Relaxed structures from a DFT study of Cl substituting for Ir at the metastable form of the coincidence interface of IrAl(110) with O-terminated α-quartz SiO2(0001)

They can include metastable forms and reference structures, such as a clean host or a free molecule. Learned potentials proposed many of the starting structures, and made any amorphous part.

A periodic cell (Al64ClIr63), relaxed in r2SCAN:
128
Lattice="11.9744 0 0 0 11.9744 0 0 0 11.9744" pbc="T T T"
Cl 11.33 11.936 0.002
Al 1.455 1.449 1.443
Al 1.461 10.519 1.446
Al 4.488 1.491 1.486
Al 7.482 1.507 1.5
Al 1.502 4.494 1.488
Al 4.49 4.483 1.489
Al 7.488 4.49 1.488
Al 10.49 4.497 1.483
Al 1.504 7.474 1.489
Al 4.491 7.487 1.488
Al 7.489 7.482 1.488
Al 10.49 7.473 1.481
Al 4.489 10.48 1.486
Al 7.485 10.466 1.499
Al 10.492 1.571 1.559
Al 10.487 10.397 1.569
Ir 8.992 0 2.981
Ir 0.016 3.007 3.003
Ir 2.993 2.987 2.983
Ir 5.99 2.993 2.989
Ir 8.979 3.007 3.003
Ir 0.007 5.985 2.995
Ir 3 5.985 2.987
Ir 5.989 5.985 2.986
Ir 8.985 5.986 2.989
Ir 0.017 8.966 3.001
Ir 2.994 8.983 2.983
Ir 5.99 8.979 2.989
Ir 8.978 8.964 3.004
Ir 3.001 11.973 2.991
Ir 5.991 11.973 2.99
Ir 0.036 0.003 3.062
Al 1.504 1.495 4.49
Al 4.49 1.494 4.478
Al 7.489 1.495 4.484
Al 10.489 1.489 4.491
Al 1.507 4.492 4.485
Al 4.49 4.485 4.479
Al 7.482 4.495 4.489
Al 10.486 4.492 4.486
Al 1.508 7.48 4.485
Al 4.491 7.486 4.479
Al 7.482 7.476 4.49
Al 10.487 7.48 4.486
Al 1.504 10.477 4.488
Al 4.49 10.477 4.478
Al 7.489 10.477 4.484
Al 10.49 10.484 4.491
Ir 8.977 -0.001 5.981
Ir 0.007 2.997 5.981
Ir 2.999 2.99 5.982
Ir 5.988 2.989 5.982
Ir 8.985 2.993 5.982
Ir 0.008 5.986 5.981
Ir 3.001 5.986 5.982
Ir 5.985 5.985 5.982
Ir 8.986 5.986 5.981
Ir 0.007 8.975 5.981
Ir 2.999 8.981 5.981
Ir 5.989 8.983 5.981
Ir 8.985 8.979 5.981
Ir 0.003 11.973 5.983
Ir 3.004 11.973 5.981
Ir 5.988 11.973 5.982
Al 1.504 1.495 7.475
Al 4.49 1.494 7.485
Al 7.489 1.495 7.479
Al 10.489 1.489 7.473
Al 1.507 4.491 7.478
Al 4.49 4.484 7.484
Al 7.482 4.495 7.474
Al 10.486 4.492 7.477
Al 1.507 7.48 7.478
Al 4.491 7.486 7.484
Al 7.482 7.476 7.473
Al 10.487 7.48 7.477
Al 1.504 10.477 7.475
Al 4.49 10.477 7.485
Al 7.489 10.477 7.479
Al 10.489 10.483 7.473
Ir 0.035 0.001 8.905
Ir 8.991 0 8.981
Ir 0.016 3.006 8.96
Ir 2.993 2.986 8.981
Ir 5.989 2.993 8.974
Ir 8.979 3.007 8.96
Ir 0.007 5.985 8.968
Ir 3 5.985 8.976
Ir 5.988 5.986 8.977
Ir 8.984 5.986 8.974
Ir 0.017 8.965 8.962
Ir 2.994 8.983 8.98
Ir 5.99 8.979 8.974
Ir 8.978 8.964 8.959
Ir 3.002 11.972 8.973
Ir 5.991 11.973 8.973
Al 10.492 1.569 10.403
Al 10.488 10.399 10.395
Al 1.454 1.448 10.521
Al 4.488 1.491 10.477
Al 7.482 1.507 10.462
Al 1.502 4.494 10.475
Al 4.49 4.483 10.475
Al 7.488 4.49 10.475
Al 10.49 4.497 10.48
Al 1.504 7.473 10.474
Al 4.491 7.487 10.475
Al 7.489 7.482 10.475
Al 10.49 7.473 10.481
Al 1.46 10.519 10.518
Al 4.488 10.48 10.477
Al 7.485 10.467 10.464
Ir 8.863 0.009 11.967
Ir 3 2.994 11.969
Ir 5.989 2.994 11.969
Ir 8.99 2.987 11.969
Ir 0.031 3.057 11.968
Ir 0.002 5.981 11.969
Ir 3.005 5.983 11.969
Ir 5.988 5.986 11.969
Ir 8.976 5.985 11.969
Ir 0.039 8.902 11.968
Ir 3.002 8.975 11.969
Ir 5.991 8.977 11.969
Ir 8.991 8.987 11.968
Ir 3.013 11.973 11.969
Ir 5.984 11.972 11.969

A periodic cell (Al63ClIr62O72Si30), relaxed in r2SCAN with the first 38 atoms held:
228
Lattice="0 8.4671 0 -14.9678 0 0 -0.5957 -0.9874 24.3808" pbc="T T T"
Al -13.239 5.797 0.033
Ir -11.657 3.868 0.146
Al -4.309 5.951 0.081
Ir -5.744 3.912 0.221
Ir -14.895 3.961 0.208
Ir -8.651 4.042 0.193
Ir -2.749 4.044 0.239
Ir -8.664 8.09 0.151
Ir -14.698 8.233 0.214
Ir -11.919 8.235 0.2
Ir -2.847 8.153 0.22
Ir -5.692 8.268 0.215
Si -12.256 1.557 21.5
Si -9.775 5.786 21.554
Si -14.774 5.717 21.72
Si -7.332 1.705 21.752
Si -2.222 1.683 21.795
Si -4.748 5.97 21.777
O -13.635 0.93 21.986
O -1.036 4.882 22.315
O -11.019 5.281 22.415
O -5.954 1.797 22.627
O -8.52 5.962 22.594
O -3.39 6.124 22.657
O -8.517 1.455 22.835
O -11.308 1.643 22.833
O -3.344 1.231 22.923
O -0.981 1.627 22.895
O -5.862 5.511 22.922
O -13.757 5.891 22.994
Al -14.227 0.885 23.607
Al -2.142 5.131 23.638
Al -4.931 0.855 23.801
Al -7.631 5.021 23.814
Al -10.921 5.033 24.148
Al -10.831 0.613 24.221
Al -1.972 0.691 24.34
Al -7.91 0.736 24.374
Al -13.241 3.755 2.091
Al -10.241 3.783 2.135
Al -10.269 8.006 2.078
Ir -14.771 1.701 2.204
Ir -11.746 1.661 2.186
Ir -8.777 1.656 2.153
Ir -5.776 1.681 2.218
Ir -2.784 1.673 2.197
Al -7.262 3.795 2.175
Al -4.267 3.775 2.197
Al -1.299 3.807 2.23
Ir -14.746 5.901 2.192
Ir -11.766 5.893 2.159
Ir -8.782 5.91 2.183
Ir -5.78 5.909 2.2
Ir -2.767 5.931 2.246
Al -13.279 8.031 2.219
Al -7.262 8.003 2.17
Al -4.275 8.035 2.228
Al -1.27 8.011 2.153
Al -13.257 1.673 4.25
Al -10.282 1.664 4.231
Al -13.271 5.901 4.245
Al -10.266 5.905 4.236
Al -7.286 5.91 4.247
Al -7.274 1.672 4.251
Al -4.269 1.677 4.28
Al -1.288 1.677 4.262
Ir -14.746 3.78 4.306
Ir -11.766 3.785 4.271
Ir -8.774 3.77 4.274
Ir -5.772 3.792 4.306
Ir -2.784 3.794 4.323
Al -4.274 5.916 4.268
Al -1.264 5.915 4.29
Ir -14.762 8.024 4.319
Ir -11.765 7.997 4.287
Ir -8.782 8.026 4.279
Ir -5.778 8.019 4.31
Ir -2.765 8.025 4.334
Ir -8.774 5.891 6.34
Ir -14.754 1.656 6.384
Ir -11.768 1.651 6.351
Ir -8.786 1.665 6.354
Ir -5.769 1.67 6.373
Ir -2.772 1.679 6.396
Al -13.257 3.779 6.416
Al -10.277 3.775 6.399
Al -7.271 3.783 6.391
Al -4.278 3.788 6.442
Al -1.267 3.784 6.427
Ir -14.748 5.894 6.405
Ir -11.782 5.884 6.367
Ir -5.769 5.902 6.374
Ir -2.77 5.904 6.4
Al -10.296 8.011 6.405
Al -7.279 8.022 6.407
Al -4.253 8.031 6.43
Al -13.27 8.008 6.459
Al -1.273 8.026 6.492
Ir -11.747 3.762 8.449
Al -10.262 5.894 8.426
Ir -8.793 8.027 8.426
Al -13.239 1.633 8.494
Al -10.308 1.654 8.513
Al -7.276 1.665 8.451
Al -4.267 1.681 8.542
Ir -14.754 3.757 8.47
Ir -8.734 3.794 8.476
Ir -5.816 3.807 8.505
Ir -2.765 3.792 8.5
Al -7.286 5.931 8.475
Al -4.259 5.924 8.502
Ir -14.746 8.008 8.549
Ir -11.756 8.005 8.492
Ir -5.765 8.036 8.455
Ir -2.799 8.056 8.517
Al -1.296 1.649 8.582
Al -13.293 5.901 8.607
Al -1.268 5.917 8.556
Ir -8.812 1.59 10.48
Ir -14.679 1.739 10.519
Ir -5.785 1.655 10.509
Ir -11.7 5.854 10.493
Ir -8.785 6.006 10.482
Ir -5.805 5.968 10.478
Al -7.294 -0.395 10.637
Ir -11.791 1.834 10.588
Al -10.178 3.835 10.645
Ir -2.782 6.06 10.569
Ir -2.856 1.688 10.69
Al -4.283 3.9 10.662
Ir -14.783 6.095 10.697
Ir -7.319 3.772 10.881
Ir -1.19 3.919 10.858
Al -13.37 3.861 11.137
Al -10.378 7.897 11.133
Al -1.313 -0.313 11.296
Al -4.412 7.89 11.306
Cl -13.219 0.734 12.162
Al -7.234 5.777 12.511
Al -9.918 1.624 12.596
Al -4.558 1.653 12.629
Al -12.874 6.014 12.592
Al -1.203 2.288 12.824
Al -1.934 5.305 12.806
O -10.415 -0.055 12.997
O -13.152 4.23 12.994
O -4.817 -0.08 13.133
O -1.126 0.326 13.079
O -7.554 4.141 13.107
O -2.337 3.778 13.696
O -6.884 6.833 13.809
O -14.924 2.548 14.026
O -9.514 2.53 13.971
O -2.038 6.54 14.015
O -12.21 6.722 13.998
O -4.571 2.535 14.083
Si -5.871 -0.533 14.349
Si -13.833 3.637 14.401
Si -8.463 3.668 14.381
Si -11.172 7.869 14.383
Si -1.358 -0.553 14.472
Si -3.555 3.546 14.777
O -6.707 0.752 14.861
O -9.268 4.956 14.928
O -11.938 0.655 15.032
O -14.531 4.958 15.035
O -4.326 4.91 15.138
O -2.262 0.474 15.343
O -12.695 3.1 15.43
O -10.017 7.394 15.407
O -15.053 7.495 15.419
O -7.446 3.181 15.539
O -4.995 7.405 15.596
Si -6.97 1.752 16.11
O -2.848 2.952 16.099
Si -9.521 6.024 16.108
Si -12.119 1.776 16.175
Si -14.604 6.111 16.163
Si -4.547 6.025 16.286
Si -2.244 1.529 16.567
O -10.685 2.03 16.881
O -13.169 6.31 16.865
O -8.157 6.286 16.93
O -5.612 1.956 16.963
O -8.145 1.177 17.06
O -0.76 1.763 17.119
O -10.663 5.483 17.112
O -3.178 6.285 17.075
O -13.158 1.259 17.309
O -5.66 5.541 17.349
O -0.682 5.622 17.311
O -3.224 0.991 17.729
Si -9.537 1.414 17.846
Si -12.056 5.731 17.886
Si -7.113 5.712 18.017
Si -14.526 1.444 18.142
Si -2.069 5.781 18.118
Si -4.693 1.474 18.195
O -9.963 -0.024 18.448
O -12.504 4.315 18.52
O -7.566 4.267 18.565
O -5.381 0.205 18.886
O -2.548 4.412 18.85
O -14.885 0.099 18.969
O -9.331 2.43 19.086
O -11.881 6.798 19.082
O -14.407 2.663 19.192
O -4.53 2.684 19.254
O -7.049 6.712 19.295
O -1.929 6.892 19.273
Si -10.86 -0.574 19.68
Si -8.484 3.632 19.731
Si -13.348 3.741 19.773
Si -3.55 3.762 19.937
Si -6.251 -0.551 19.995
Si -0.967 -0.528 20.021
O -11.642 0.668 20.312
O -9.451 4.743 20.356
O -14.143 4.961 20.452
O -4.51 4.866 20.634
O -7.265 0.465 20.715
O -1.944 0.6 20.658
O -9.975 7.226 20.845
O -12.411 3.046 20.879
O -7.536 3.073 20.925
O -2.668 3.045 21.098
O -5.22 7.354 21.121
O -15.187 7.195 21.229

A periodic cell (Al63ClIr62O72Si30), relaxed in r2SCAN with the first 38 atoms held:
228
Lattice="0 8.4671 0 -14.9678 0 0 -0.5957 -0.9874 24.3808" pbc="T T T"
Al -13.239 5.797 0.033
Ir -11.657 3.868 0.146
Al -4.309 5.951 0.081
Ir -5.744 3.912 0.221
Ir -14.895 3.961 0.208
Ir -8.651 4.042 0.193
Ir -2.749 4.044 0.239
Ir -8.664 8.09 0.151
Ir -14.698 8.233 0.214
Ir -11.919 8.235 0.2
Ir -2.847 8.153 0.22
Ir -5.692 8.268 0.215
Si -12.256 1.557 21.5
Si -9.775 5.786 21.554
Si -14.774 5.717 21.72
Si -7.332 1.705 21.752
Si -2.222 1.683 21.795
Si -4.748 5.97 21.777
O -13.635 0.93 21.986
O -1.036 4.882 22.315
O -11.019 5.281 22.415
O -5.954 1.797 22.627
O -8.52 5.962 22.594
O -3.39 6.124 22.657
O -8.517 1.455 22.835
O -11.308 1.643 22.833
O -3.344 1.231 22.923
O -0.981 1.627 22.895
O -5.862 5.511 22.922
O -13.757 5.891 22.994
Al -14.227 0.885 23.607
Al -2.142 5.131 23.638
Al -4.931 0.855 23.801
Al -7.631 5.021 23.814
Al -10.921 5.033 24.148
Al -10.831 0.613 24.221
Al -1.972 0.691 24.34
Al -7.91 0.736 24.374
Al -13.243 3.761 2.095
Al -10.246 3.789 2.138
Al -10.273 8.01 2.077
Al -1.274 8.015 2.147
Ir -14.774 1.709 2.2
Ir -11.749 1.668 2.188
Ir -8.784 1.659 2.155
Ir -5.786 1.685 2.217
Ir -2.791 1.676 2.192
Al -7.271 3.8 2.178
Al -4.273 3.779 2.196
Al -1.302 3.812 2.23
Ir -14.747 5.903 2.193
Ir -11.77 5.895 2.164
Ir -8.791 5.914 2.19
Ir -5.791 5.912 2.2
Ir -2.772 5.934 2.243
Al -13.281 8.037 2.215
Al -7.266 8.005 2.17
Al -4.284 8.038 2.225
Al -10.292 1.677 4.235
Al -13.264 1.688 4.25
Al -7.285 1.68 4.251
Al -4.281 1.682 4.274
Al -1.297 1.687 4.254
Ir -14.749 3.789 4.309
Ir -11.774 3.8 4.288
Ir -8.789 3.778 4.284
Ir -5.787 3.797 4.304
Ir -2.793 3.799 4.315
Al -13.274 5.909 4.259
Al -10.278 5.911 4.253
Al -7.305 5.914 4.26
Al -4.287 5.92 4.261
Al -1.265 5.92 4.291
Ir -14.769 8.039 4.306
Ir -11.772 8.005 4.282
Ir -8.791 8.033 4.283
Ir -5.792 8.023 4.309
Ir -2.777 8.03 4.321
Ir -14.769 1.675 6.388
Ir -11.777 1.662 6.356
Ir -8.8 1.684 6.363
Ir -5.784 1.674 6.369
Ir -2.786 1.684 6.385
Al -13.264 3.808 6.438
Al -10.308 3.801 6.429
Al -7.286 3.795 6.395
Al -4.297 3.791 6.427
Al -1.272 3.797 6.418
Ir -14.753 5.91 6.402
Ir -11.782 5.915 6.397
Ir -8.798 5.894 6.368
Ir -5.785 5.908 6.371
Ir -2.788 5.9 6.379
Al -13.291 8.017 6.43
Al -10.28 8.021 6.389
Al -7.297 8.026 6.413
Al -4.267 8.032 6.42
Al -1.304 8.029 6.454
Al -7.293 1.675 8.449
Ir -8.811 8.033 8.435
Al -13.281 1.726 8.484
Al -10.316 1.688 8.505
Al -4.279 1.677 8.529
Ir -14.774 3.839 8.497
Ir -8.772 3.826 8.498
Ir -5.837 3.807 8.501
Ir -2.784 3.794 8.469
Ir -11.768 3.871 8.528
Al -7.302 5.941 8.479
Al -4.267 5.926 8.484
Al -1.301 5.943 8.536
Ir -14.781 8.017 8.493
Ir -5.776 8.036 8.452
Ir -2.816 8.037 8.491
Ir -11.795 8.051 8.465
Al -1.314 1.674 8.559
Al -10.336 5.953 8.595
Al -13.249 5.921 8.767
Ir -14.741 1.531 10.495
Ir -8.806 1.575 10.481
Ir -5.795 1.655 10.505
Ir -5.787 5.943 10.465
Ir -8.724 6.119 10.537
Ir -11.823 1.764 10.551
Al -10.18 3.69 10.591
Ir -2.803 5.97 10.558
Al -7.235 -0.38 10.662
Ir -2.904 1.547 10.661
Al -4.257 3.853 10.653
Ir -14.918 5.958 10.706
Ir -13.111 7.862 10.715
Ir -1.285 3.679 10.869
Ir -7.291 3.772 10.876
Al -10.552 7.968 11.016
Al -13.568 3.67 11.127
Al -4.375 7.834 11.302
Al -1.295 -0.389 11.359
Cl -10.365 5.242 12.201
Al -7.092 5.731 12.535
Al -13.075 6.115 12.506
Al -9.911 1.559 12.606
Al -4.578 1.602 12.613
Al -1.868 5.228 12.772
Al -1.082 2.201 12.867
O -13.12 4.282 12.876
O -10.429 -0.117 12.963
O -4.796 -0.126 13.13
O -1.12 0.3 13.133
O -7.578 4.124 13.089
O -2.211 3.715 13.748
O -12.325 6.742 13.928
O -6.811 6.749 13.872
O -9.466 2.448 13.981
O -14.72 2.483 13.962
O -4.505 2.52 14.039
O -1.996 6.477 13.982
Si -13.705 3.647 14.328
Si -11.229 7.83 14.332
Si -8.439 3.612 14.384
Si -5.813 7.882 14.371
Si -1.354 7.846 14.502
Si -3.486 3.501 14.771
O -6.658 0.695 14.875
O -11.938 0.652 14.982
O -14.466 4.918 14.992
O -9.248 4.858 15.007
O -4.265 4.864 15.136
O -12.546 3.141 15.348
O -2.264 0.383 15.391
O -10.09 7.297 15.354
O -15.038 7.438 15.43
O -7.375 3.133 15.503
O -4.907 7.375 15.601
Si -6.923 1.714 16.108
Si -12.066 1.786 16.12
O -2.841 2.879 16.11
Si -9.513 5.991 16.113
Si -14.557 6.052 16.145
Si -4.498 5.978 16.284
Si -2.234 1.464 16.591
O -10.634 1.996 16.839
O -13.121 6.27 16.838
O -8.136 6.314 16.903
O -5.565 1.931 16.954
O -8.102 1.161 17.067
O -0.743 1.715 17.11
O -3.129 6.226 17.076
O -10.612 5.473 17.174
O -13.133 1.32 17.253
O -5.642 5.528 17.329
O -0.63 5.547 17.293
O -3.2 0.954 17.775
Si -9.503 1.404 17.836
Si -12.026 5.728 17.9
Si -7.099 5.722 17.992
Si -14.487 1.453 18.121
Si -2.005 5.757 18.116
Si -4.667 1.471 18.208
O -9.94 -0.025 18.453
O -12.474 4.32 18.543
O -7.567 4.283 18.549
O -5.38 0.229 18.916
O -2.491 4.415 18.888
O -14.808 0.12 18.985
O -9.32 2.44 19.062
O -11.889 6.825 19.074
O -14.394 2.682 19.161
O -4.503 2.707 19.235
O -1.85 6.913 19.221
O -7.031 6.718 19.273
Si -10.852 -0.564 19.678
Si -8.476 3.639 19.718
Si -13.344 3.748 19.776
Si -3.53 3.773 19.942
Si -6.253 -0.548 20.002
Si -0.92 -0.507 20.012
O -11.631 0.682 20.306
O -9.443 4.742 20.358
O -14.148 4.965 20.448
O -1.914 0.614 20.647
O -4.5 4.877 20.625
O -7.278 0.454 20.726
O -9.98 7.225 20.845
O -12.422 3.048 20.89
O -7.528 3.065 20.909
O -2.676 3.048 21.115
O -5.224 7.354 21.127
O -15.179 7.199 21.233

A periodic cell (Al63ClIr62O72Si30), relaxed in r2SCAN with the first 38 atoms held:
228
Lattice="0 8.4671 0 -14.9678 0 0 -0.5957 -0.9874 24.3808" pbc="T T T"
Al -13.239 5.797 0.033
Ir -11.657 3.868 0.146
Al -4.309 5.951 0.081
Ir -5.744 3.912 0.221
Ir -14.895 3.961 0.208
Ir -8.651 4.042 0.193
Ir -2.749 4.044 0.239
Ir -8.664 8.09 0.151
Ir -14.698 8.233 0.214
Ir -11.919 8.235 0.2
Ir -2.847 8.153 0.22
Ir -5.692 8.268 0.215
Si -12.256 1.557 21.5
Si -9.775 5.786 21.554
Si -14.774 5.717 21.72
Si -7.332 1.705 21.752
Si -2.222 1.683 21.795
Si -4.748 5.97 21.777
O -13.635 0.93 21.986
O -1.036 4.882 22.315
O -11.019 5.281 22.415
O -5.954 1.797 22.627
O -8.52 5.962 22.594
O -3.39 6.124 22.657
O -8.517 1.455 22.835
O -11.308 1.643 22.833
O -3.344 1.231 22.923
O -0.981 1.627 22.895
O -5.862 5.511 22.922
O -13.757 5.891 22.994
Al -14.227 0.885 23.607
Al -2.142 5.131 23.638
Al -4.931 0.855 23.801
Al -7.631 5.021 23.814
Al -10.921 5.033 24.148
Al -10.831 0.613 24.221
Al -1.972 0.691 24.34
Al -7.91 0.736 24.374
Al -13.241 3.765 2.091
Al -10.24 3.792 2.135
Al -10.267 8.019 2.079
Ir -14.771 1.715 2.202
Ir -11.743 1.673 2.187
Ir -8.776 1.664 2.157
Ir -5.785 1.689 2.229
Ir -2.793 1.682 2.197
Al -7.263 3.803 2.178
Al -4.273 3.783 2.2
Al -1.305 3.817 2.229
Ir -14.75 5.91 2.183
Ir -11.764 5.904 2.154
Ir -8.78 5.919 2.185
Ir -5.785 5.917 2.205
Ir -2.776 5.941 2.244
Al -13.279 8.047 2.216
Al -7.262 8.014 2.175
Al -4.283 8.046 2.231
Al -1.274 8.024 2.151
Al -10.279 1.683 4.245
Al -13.275 5.922 4.23
Al -10.266 5.923 4.228
Al -13.25 1.693 4.257
Al -7.282 1.685 4.277
Al -4.287 1.689 4.293
Al -1.293 1.694 4.255
Ir -14.748 3.8 4.301
Ir -11.767 3.806 4.271
Ir -8.775 3.781 4.278
Ir -5.783 3.805 4.321
Ir -2.794 3.808 4.32
Al -7.29 5.927 4.257
Al -4.286 5.931 4.272
Al -1.274 5.933 4.278
Ir -14.767 8.049 4.304
Ir -11.762 8.019 4.279
Ir -8.781 8.044 4.287
Ir -5.788 8.031 4.327
Ir -2.779 8.042 4.329
Ir -11.781 5.923 6.349
Ir -8.788 5.91 6.339
Ir -14.761 1.681 6.383
Ir -11.758 1.676 6.364
Ir -8.791 1.691 6.388
Ir -5.785 1.68 6.415
Ir -2.78 1.696 6.388
Al -13.265 3.802 6.417
Al -10.286 3.791 6.391
Al -7.274 3.796 6.415
Al -4.291 3.805 6.439
Al -1.263 3.808 6.412
Ir -14.755 5.93 6.373
Ir -5.785 5.929 6.4
Ir -2.785 5.919 6.386
Al -13.265 8.044 6.434
Al -10.286 8.049 6.403
Al -4.268 8.049 6.446
Al -7.294 8.052 6.443
Al -1.291 8.046 6.464
Ir -11.742 3.791 8.434
Al -10.292 5.947 8.415
Al -13.246 1.723 8.481
Al -1.299 1.682 8.536
Ir -14.778 3.824 8.477
Ir -8.769 3.821 8.472
Ir -5.797 3.814 8.517
Ir -2.768 3.814 8.466
Al -13.285 5.914 8.521
Al -7.324 5.944 8.476
Al -4.268 5.953 8.527
Al -1.282 5.958 8.515
Ir -14.73 8.045 8.517
Ir -11.762 8.074 8.5
Ir -8.803 8.106 8.479
Ir -5.785 8.075 8.523
Ir -2.802 8.056 8.505
Al -7.342 1.724 8.598
Al -4.244 1.696 8.552
Al -10.233 1.696 8.708
Ir -14.737 1.652 10.478
Ir -11.759 5.766 10.461
Ir -5.873 5.893 10.48
Ir -8.893 6.023 10.488
Al -7.345 7.948 10.545
Ir -5.676 1.808 10.57
Ir -14.806 5.935 10.561
Ir -2.746 6.039 10.568
Ir -2.798 1.545 10.697
Ir -11.822 1.827 10.653
Al -10.165 3.752 10.682
Al -4.126 3.891 10.675
Ir -7.421 3.719 10.803
Ir -1.232 3.76 10.895
Ir -13.279 8.023 10.898
Al -10.615 7.921 11.12
Al -13.397 3.771 11.222
Al -4.401 7.814 11.234
Al -1.142 -0.385 11.34
Cl -7.528 1.02 12.116
Al -7.282 5.756 12.501
Al -12.907 6.113 12.588
Al -4.358 1.543 12.658
Al -1.086 2.182 12.838
Al -1.968 5.225 12.796
Al -10.862 1.67 12.879
O -10.361 -0.107 12.954
O -7.653 4.095 13.009
O -13.224 4.344 13.033
O -4.816 -0.162 13.086
O -1.042 0.263 13.128
O -2.283 3.722 13.748
O -9.754 2.639 13.762
O -6.839 6.706 13.852
O -14.803 2.481 14.029
O -1.978 6.472 14.005
O -4.494 2.422 14.108
O -12.209 6.725 14.053
Si -8.599 3.625 14.263
Si -11.107 7.826 14.336
Si -5.829 7.838 14.336
Si -13.827 3.666 14.426
Si -1.334 7.846 14.501
O -11.774 0.836 14.736
Si -3.512 3.472 14.802
O -6.659 0.62 14.931
O -9.277 4.961 14.893
O -14.58 4.891 15.149
O -4.324 4.814 15.155
O -2.263 0.408 15.346
O -7.598 3.021 15.383
O -12.616 3.152 15.397
O -4.891 7.332 15.547
O -10.03 7.404 15.451
O -15.043 7.452 15.476
Si -6.99 1.698 16.076
Si -12.078 1.787 16.078
O -2.816 2.901 16.138
Si -9.495 6.007 16.1
Si -14.583 6.083 16.234
Si -4.5 5.961 16.277
Si -2.257 1.455 16.579
O -10.666 1.957 16.83
O -5.653 2.022 16.938
O -13.116 6.293 16.862
O -8.117 6.271 16.893
O -3.116 6.206 17.048
O -8.129 1.139 17.081
O -13.162 1.175 17.119
O -0.773 1.667 17.134
O -10.614 5.465 17.128
O -5.625 5.541 17.357
O -0.613 5.623 17.426
O -3.286 0.935 17.704
Si -9.522 1.394 17.844
Si -12.01 5.724 17.897
Si -7.088 5.71 18.006
Si -14.471 1.381 18.075
Si -4.731 1.498 18.161
Si -2.04 5.783 18.157
O -9.946 -0.031 18.468
O -12.455 4.316 18.538
O -7.561 4.268 18.548
O -5.449 0.256 18.872
O -2.512 4.431 18.912
O -14.801 0.062 18.957
O -9.354 2.458 19.047
O -14.302 2.62 19.092
O -11.861 6.8 19.085
O -4.512 2.707 19.21
O -7.048 6.712 19.28
O -1.943 6.953 19.256
Si -10.852 -0.57 19.695
Si -8.487 3.638 19.712
Si -13.331 3.731 19.762
Si -3.554 3.766 19.947
Si -6.262 -0.546 19.991
Si -0.93 -0.511 20.003
O -11.646 0.676 20.301
O -9.443 4.754 20.346
O -14.169 4.923 20.448
O -1.882 0.644 20.632
O -4.528 4.86 20.636
O -7.281 0.444 20.738
O -12.411 3.047 20.887
O -7.542 3.056 20.898
O -9.976 7.235 20.865
O -2.697 3.042 21.117
O -5.209 7.35 21.094
O -15.174 7.189 21.209
